Relaxed crystal structures

CuHg2BS4 (I-42m), relaxed in r2SCAN+rVV10:
{"group": "I-42m", "cell": {"a": 5.274, "c": 11.036}, "sites": [["Cu", "2a", 0, 0, 0], ["B", "2b", 0, 0, 0.5], ["Hg", "4d", 0, 0.5, 0.25], ["S", "8i", 0.2803, 0.2803, 0.0953]]}
